Relaxed structures from a DFT study of Ta at the (11-22)[1-100] symmetric tilt grain boundary in hcp Ru

They can include metastable forms and reference structures, such as a clean host or a free molecule. Learned potentials proposed many of the starting structures, and made any amorphous part.

A slab (Ru175Ta), relaxed in r2SCAN with the first 24 atoms held:
176
Lattice="9.3673 5.0477 0 0 10.0955 0 0 0 36.82" pbc="T T F"
Ru 3.11 3.058 16.586
Ru 3.917 5.582 16.586
Ru 8.601 5.582 16.586
Ru 3.11 8.106 16.586
Ru 7.793 8.106 16.586
Ru 3.917 10.629 16.586
Ru 8.601 10.63 16.586
Ru 7.793 13.153 16.586
Ru 0.765 2.327 17.836
Ru 1.579 4.851 17.836
Ru 6.262 4.851 17.836
Ru 0.765 7.375 17.836
Ru 5.448 7.375 17.836
Ru 1.579 9.899 17.836
Ru 6.262 9.899 17.836
Ru 5.448 12.423 17.836
Ru 3.112 3.066 19.086
Ru 3.915 5.59 19.086
Ru 8.599 5.59 19.086
Ru 3.112 8.114 19.086
Ru 7.795 8.114 19.086
Ru 3.915 10.637 19.086
Ru 8.599 10.637 19.086
Ru 7.795 13.161 19.086
Ru 1.539 1.993 6.498
Ru 0.804 4.513 6.497
Ru 5.488 4.513 6.497
Ru 1.539 7.041 6.498
Ru 6.223 7.041 6.498
Ru 0.804 9.56 6.497
Ru 5.488 9.56 6.497
Ru 6.223 12.088 6.498
Ru 3.142 3.807 7.473
Ru 3.887 6.331 7.472
Ru 8.571 6.331 7.472
Ru 3.142 8.855 7.473
Ru 7.825 8.855 7.473
Ru 3.887 11.379 7.472
Ru 8.571 11.379 7.472
Ru 7.825 13.903 7.473
Ru 0.764 3.061 8.645
Ru 5.447 3.061 8.645
Ru 1.58 5.585 8.644
Ru 6.264 5.585 8.644
Ru 0.764 8.108 8.645
Ru 5.447 8.108 8.645
Ru 1.58 10.633 8.644
Ru 6.264 10.633 8.644
Ru 3.132 2.359 9.763
Ru 3.895 4.882 9.761
Ru 8.579 4.882 9.761
Ru 3.132 7.407 9.763
Ru 7.815 7.407 9.763
Ru 3.895 9.93 9.761
Ru 8.579 9.93 9.761
Ru 7.815 12.454 9.763
Ru 0.779 1.607 10.931
Ru 1.565 4.131 10.931
Ru 6.249 4.131 10.931
Ru 0.779 6.655 10.931
Ru 5.463 6.655 10.931
Ru 1.565 9.178 10.931
Ru 6.249 9.178 10.931
Ru 5.463 11.703 10.931
Ru 3.905 3.428 12.053
Ru 3.122 5.951 12.052
Ru 7.806 5.951 12.052
Ru 3.906 8.475 12.053
Ru 8.589 8.475 12.053
Ru 3.122 10.999 12.052
Ru 7.806 10.999 12.052
Ru 8.589 13.523 12.053
Ru 1.561 2.684 13.21
Ru 0.783 5.208 13.21
Ru 5.466 5.208 13.21
Ru 1.561 7.731 13.21
Ru 6.245 7.731 13.21
Ru 0.783 10.256 13.21
Ru 5.466 10.256 13.21
Ru 6.245 12.779 13.21
Ru 3.119 4.49 14.332
Ru 7.803 4.49 14.332
Ru 3.91 7.013 14.333
Ru 8.593 7.013 14.333
Ru 3.119 9.538 14.332
Ru 7.803 9.538 14.331
Ru 3.91 12.06 14.333
Ru 8.593 12.06 14.333
Ru 1.579 1.245 15.513
Ru 0.765 3.768 15.511
Ru 5.448 3.768 15.511
Ru 1.579 6.293 15.513
Ru 6.263 6.293 15.513
Ru 0.765 8.816 15.511
Ru 5.448 8.816 15.511
Ru 6.263 11.341 15.513
Ru 1.58 1.255 20.163
Ru 0.763 3.777 20.164
Ru 5.446 3.777 20.164
Ru 1.581 6.304 20.162
Ru 6.263 6.303 20.164
Ru 0.761 8.826 20.164
Ru 5.446 8.826 20.165
Ru 6.264 11.349 20.162
Ru 3.121 4.499 21.342
Ru 7.805 4.497 21.343
Ru 3.909 7.022 21.345
Ru 8.593 7.021 21.343
Ru 3.12 9.545 21.342
Ru 7.804 9.545 21.343
Ru 3.908 12.067 21.343
Ru 8.591 12.068 21.343
Ru 1.564 2.695 22.462
Ru 0.78 5.221 22.46
Ru 5.466 5.216 22.465
Ru 1.562 7.741 22.459
Ru 6.247 7.739 22.459
Ru 0.784 10.265 22.464
Ru 5.465 10.265 22.463
Ru 6.246 12.788 22.464
Ru 3.913 3.431 23.608
Ru 3.118 5.947 23.62
Ru 7.805 5.953 23.614
Ru 3.903 8.469 23.62
Ru 8.591 8.474 23.615
Ru 3.124 11.002 23.618
Ru 7.805 10.998 23.622
Ru 8.591 13.522 23.616
Ru 6.247 4.159 24.744
Ru 0.783 1.633 24.759
Ru 1.548 4.161 24.758
Ru 0.791 6.677 24.756
Ru 5.469 6.679 24.757
Ru 1.56 9.206 24.758
Ru 6.241 9.205 24.76
Ru 5.464 11.728 24.766
Ru 3.109 2.363 25.876
Ru 3.908 4.857 25.901
Ru 8.582 4.868 25.884
Ru 3.122 7.385 25.896
Ru 7.806 7.393 25.889
Ru 3.918 9.902 25.876
Ru 8.603 9.912 25.891
Ru 7.801 12.438 25.887
Ru 0.803 3.083 27.065
Ru 5.495 3.104 27.054
Ru 1.543 5.618 27.051
Ru 6.241 5.627 27.055
Ru 0.782 8.134 27.052
Ru 5.475 8.139 27.055
Ru 6.256 10.649 27.05
Ru 1.528 10.653 27.062
Ru 3.09 3.825 28.182
Ru 3.939 6.313 28.171
Ru 8.603 6.318 28.182
Ru 3.084 8.811 28.177
Ru 7.791 8.839 28.172
Ta 3.921 11.353 28.223
Ru 8.597 11.366 28.174
Ru 7.794 13.889 28.18
Ru 5.48 4.535 29.341
Ru 6.232 7.035 29.348
Ru 0.8 9.576 29.344
Ru 1.524 1.998 29.389
Ru 0.794 4.532 29.351
Ru 1.534 7.043 29.36
Ru 5.509 9.53 29.382
Ru 6.242 12.143 29.413
Ru 7.833 5.239 30.333
Ru 3.153 5.271 30.327
Ru 3.865 7.798 30.324
Ru 8.542 7.787 30.325
Ru 7.832 10.293 30.328
Ru 8.591 12.815 30.319
Ru 3.888 2.739 30.365
Ru 3.129 10.282 30.38

A slab (Ru175Ta), relaxed in r2SCAN with the first 24 atoms held:
176
Lattice="9.3673 5.0477 0 0 10.0955 0 0 0 36.82" pbc="T T F"
Ru 3.11 3.058 16.586
Ru 3.917 5.582 16.586
Ru 8.601 5.582 16.586
Ru 3.11 8.106 16.586
Ru 7.793 8.106 16.586
Ru 3.917 10.629 16.586
Ru 8.601 10.63 16.586
Ru 7.793 13.153 16.586
Ru 0.765 2.327 17.836
Ru 1.579 4.851 17.836
Ru 6.262 4.851 17.836
Ru 0.765 7.375 17.836
Ru 5.448 7.375 17.836
Ru 1.579 9.899 17.836
Ru 6.262 9.899 17.836
Ru 5.448 12.423 17.836
Ru 3.112 3.066 19.086
Ru 3.915 5.59 19.086
Ru 8.599 5.59 19.086
Ru 3.112 8.114 19.086
Ru 7.795 8.114 19.086
Ru 3.915 10.637 19.086
Ru 8.599 10.637 19.086
Ru 7.795 13.161 19.086
Ru 1.54 1.993 6.497
Ru 0.804 4.513 6.497
Ru 5.488 4.513 6.497
Ru 1.539 7.041 6.498
Ru 6.223 7.041 6.498
Ru 0.804 9.56 6.497
Ru 5.488 9.56 6.497
Ru 6.223 12.089 6.498
Ru 3.142 3.807 7.473
Ru 3.887 6.331 7.471
Ru 8.57 6.331 7.471
Ru 3.141 8.855 7.473
Ru 7.825 8.855 7.473
Ru 3.887 11.379 7.471
Ru 8.571 11.379 7.471
Ru 7.825 13.903 7.473
Ru 0.764 3.061 8.645
Ru 5.447 3.061 8.645
Ru 1.58 5.585 8.644
Ru 6.264 5.585 8.644
Ru 0.764 8.108 8.645
Ru 5.447 8.108 8.645
Ru 1.58 10.633 8.644
Ru 6.264 10.633 8.644
Ru 3.132 2.359 9.763
Ru 3.895 4.882 9.761
Ru 8.579 4.882 9.761
Ru 3.132 7.407 9.763
Ru 7.815 7.407 9.763
Ru 3.895 9.93 9.761
Ru 8.579 9.93 9.761
Ru 7.815 12.454 9.763
Ru 0.779 1.607 10.931
Ru 1.565 4.131 10.931
Ru 6.249 4.131 10.931
Ru 0.779 6.655 10.931
Ru 5.463 6.655 10.931
Ru 1.565 9.179 10.931
Ru 6.249 9.179 10.931
Ru 5.463 11.703 10.931
Ru 3.905 3.428 12.053
Ru 3.122 5.951 12.052
Ru 7.806 5.951 12.052
Ru 3.905 8.475 12.053
Ru 8.589 8.475 12.053
Ru 3.122 10.999 12.052
Ru 7.806 10.999 12.052
Ru 8.589 13.523 12.053
Ru 1.561 2.684 13.21
Ru 0.783 5.208 13.21
Ru 5.466 5.208 13.21
Ru 1.561 7.732 13.21
Ru 6.245 7.731 13.21
Ru 0.783 10.256 13.21
Ru 5.466 10.256 13.21
Ru 6.245 12.779 13.21
Ru 3.119 4.49 14.332
Ru 7.803 4.49 14.332
Ru 3.91 7.013 14.333
Ru 8.593 7.013 14.333
Ru 3.119 9.537 14.332
Ru 7.803 9.537 14.332
Ru 3.91 12.06 14.333
Ru 8.593 12.06 14.333
Ru 1.58 1.245 15.513
Ru 0.765 3.768 15.511
Ru 5.448 3.768 15.511
Ru 1.579 6.293 15.513
Ru 6.263 6.293 15.513
Ru 0.765 8.816 15.511
Ru 5.448 8.816 15.511
Ru 6.263 11.341 15.513
Ru 1.581 1.253 20.162
Ru 0.762 3.776 20.162
Ru 5.446 3.776 20.165
Ru 1.581 6.302 20.162
Ru 6.264 6.302 20.162
Ru 0.763 8.825 20.165
Ru 5.446 8.825 20.163
Ru 6.264 11.35 20.162
Ru 3.121 4.497 21.345
Ru 7.805 4.498 21.343
Ru 3.909 7.02 21.341
Ru 8.591 7.021 21.342
Ru 3.122 9.546 21.345
Ru 7.804 9.545 21.344
Ru 3.908 12.069 21.342
Ru 8.593 12.067 21.343
Ru 1.563 2.695 22.461
Ru 0.784 5.217 22.463
Ru 5.467 5.216 22.463
Ru 1.563 7.742 22.461
Ru 6.244 7.742 22.461
Ru 0.781 10.266 22.462
Ru 5.466 10.266 22.463
Ru 6.248 12.788 22.461
Ru 3.906 3.426 23.62
Ru 3.122 5.952 23.616
Ru 7.805 5.95 23.618
Ru 3.907 8.479 23.621
Ru 8.593 8.475 23.617
Ru 3.12 11.002 23.617
Ru 7.806 10.998 23.618
Ru 8.589 13.521 23.618
Ru 0.786 1.633 24.758
Ru 1.563 4.158 24.756
Ru 6.241 4.152 24.758
Ru 0.782 6.681 24.751
Ru 5.466 6.675 24.759
Ru 1.56 9.203 24.753
Ru 6.244 9.2 24.753
Ru 5.465 11.726 24.752
Ru 3.125 2.347 25.894
Ru 3.912 4.875 25.881
Ru 8.589 4.867 25.885
Ru 3.121 7.388 25.895
Ru 7.806 7.395 25.882
Ru 3.906 9.906 25.886
Ru 8.591 9.914 25.886
Ru 7.803 12.435 25.891
Ru 6.247 5.622 27.041
Ru 0.793 8.138 27.045
Ru 0.785 3.091 27.059
Ru 5.472 3.085 27.066
Ru 1.551 5.621 27.062
Ru 5.471 8.135 27.058
Ru 1.554 10.664 27.056
Ru 6.24 10.658 27.052
Ru 3.115 3.772 28.184
Ru 3.915 6.294 28.184
Ru 8.592 6.317 28.163
Ru 3.104 8.834 28.162
Ru 7.792 8.841 28.169
Ru 3.931 11.346 28.16
Ru 8.624 11.354 28.169
Ru 7.794 13.89 28.171
Ru 5.493 4.549 29.317
Ru 1.533 7.084 29.325
Ru 0.78 9.59 29.332
Ru 6.242 12.094 29.342
Ru 1.492 2.01 29.36
Ru 0.819 4.543 29.358
Ru 6.223 7.081 29.351
Ru 5.478 9.583 29.361
Ru 7.826 5.25 30.32
Ru 3.89 7.772 30.319
Ru 8.558 7.782 30.322
Ru 3.118 10.276 30.342
Ru 7.839 10.298 30.329
Ru 8.57 12.824 30.328
Ta 3.936 2.688 30.395
Ru 3.123 5.263 30.355
